Relaxed surfaces of AlCu2 (Cmcm)

Miller indices refer to the conventional cell with roughly a = 7.9 Å, b = 4.4 Å, c = 4.2 Å. A slab's termination, or an adsorbate's site, needn't be the most stable one. Unless it was free, the lattice is the bulk crystal's, which may come from another functional.

A (010) slab (8 Al and 16 Cu atoms), relaxed in r2SCAN:
24
Lattice="4.2458 0 0 0 7.9716 0 0 0 21.1559" pbc="T T F"
Al 1.061 0 7.098
Cu 1.061 2.66 7.173
Cu 1.061 5.311 7.173
Al 3.184 3.986 7.374
Cu 3.184 1.332 7.488
Cu 3.184 6.64 7.488
Cu 1.061 1.324 9.285
Al 1.061 3.986 9.302
Cu 1.061 6.647 9.285
Al 3.184 0 9.648
Cu 3.184 2.657 9.698
Cu 3.184 5.315 9.698
Al 1.061 0 11.508
Cu 1.061 2.657 11.458
Cu 1.061 5.315 11.458
Cu 3.184 1.324 11.871
Al 3.184 3.986 11.854
Cu 3.184 6.647 11.871
Cu 1.061 1.332 13.668
Cu 1.061 6.64 13.668
Al 1.061 3.986 13.782
Cu 3.184 2.66 13.983
Cu 3.184 5.311 13.983
Al 3.184 0 14.058

A (010) slab with Cl added as an adsorbate (16 Al, 1 Cl and 32 Cu atoms), relaxed in r2SCAN with the first 24 atoms held:
49
Lattice="-8.4916 0 0 -4.2458 -7.9716 0 0 0 21.1559" pbc="T T F"
Al -7.43 0 5.848
Al -3.184 0 5.848
Cu -7.43 -5.311 5.923
Cu -3.184 -5.311 5.923
Cu -7.43 -2.66 5.923
Cu -3.184 -2.66 5.923
Al -9.553 -3.986 6.124
Al -5.307 -3.986 6.124
Cu -9.553 -6.64 6.238
Cu -5.307 -6.64 6.238
Cu -5.307 -1.332 6.238
Cu -1.061 -1.332 6.238
Cu -11.676 -6.647 8.035
Cu -7.43 -6.647 8.035
Cu -7.43 -1.324 8.035
Cu -3.184 -1.324 8.035
Al -7.43 -3.986 8.052
Al -3.184 -3.986 8.052
Cu -9.553 -5.315 8.448
Cu -5.307 -5.315 8.448
Cu -9.553 -2.657 8.448
Cu -5.307 -2.657 8.448
Al -5.307 0 8.398
Al -1.061 0 8.398
Cu -7.44 -5.303 10.197
Cu -3.174 -5.303 10.197
Cu -7.439 -2.652 10.201
Cu -3.176 -2.652 10.201
Al -7.426 -0.003 10.231
Al -3.188 -0.003 10.231
Cu -5.307 -6.637 10.583
Al -9.553 -4.001 10.645
Al -5.307 -3.971 10.601
Cu -5.307 -1.319 10.648
Cu -1.061 -1.317 10.62
Cu -9.553 -6.654 10.735
Cu -11.702 -6.632 12.341
Cu -7.404 -6.632 12.341
Cu -7.426 -1.298 12.391
Cu -3.188 -1.298 12.391
Al -7.414 -3.937 12.516
Al -3.2 -3.937 12.516
Cu -5.307 -5.298 12.714
Cu -9.553 -2.627 12.743
Al -5.307 -7.953 12.805
Cu -9.553 -5.235 12.845
Cu -5.307 -2.646 12.751
Al -5.307 -0.039 12.964
Cl -9.553 -6.691 14.796

A (010) slab with Cl added as an adsorbate (16 Al, 1 Cl and 32 Cu atoms), relaxed in r2SCAN with the first 24 atoms held:
49
Lattice="-8.4916 0 0 -4.2458 -7.9716 0 0 0 21.1559" pbc="T T F"
Al -7.43 0 5.848
Al -3.184 0 5.848
Cu -7.43 -5.311 5.923
Cu -3.184 -5.311 5.923
Cu -7.43 -2.66 5.923
Cu -3.184 -2.66 5.923
Al -9.553 -3.986 6.124
Al -5.307 -3.986 6.124
Cu -9.553 -6.64 6.238
Cu -5.307 -6.64 6.238
Cu -5.307 -1.332 6.238
Cu -1.061 -1.332 6.238
Cu -11.676 -6.647 8.035
Cu -7.43 -6.647 8.035
Cu -7.43 -1.324 8.035
Cu -3.184 -1.324 8.035
Al -7.43 -3.986 8.052
Al -3.184 -3.986 8.052
Cu -9.553 -5.315 8.448
Cu -5.307 -5.315 8.448
Cu -9.553 -2.657 8.448
Cu -5.307 -2.657 8.448
Al -5.307 0 8.398
Al -1.061 0 8.398
Cu -7.443 -5.313 10.198
Cu -3.171 -5.313 10.198
Cu -7.417 -2.658 10.198
Cu -3.197 -2.658 10.198
Al -7.432 0 10.231
Al -3.182 0 10.231
Cu -5.307 -6.643 10.603
Al -9.553 -3.979 10.608
Al -5.307 -3.992 10.608
Cu -1.061 -1.329 10.603
Cu -9.553 -6.677 10.723
Cu -5.307 -1.295 10.723
Cu -11.67 -6.651 12.373
Cu -7.436 -6.651 12.373
Cu -7.424 -1.321 12.373
Cu -3.19 -1.321 12.373
Al -7.43 -3.986 12.538
Al -3.184 -3.986 12.538
Cu -9.553 -5.27 12.739
Cu -5.307 -5.325 12.733
Cu -5.307 -2.701 12.739
Cu -9.553 -2.647 12.733
Al -1.061 0 12.801
Al -5.307 0 13.115
Cl -5.307 0 15.261
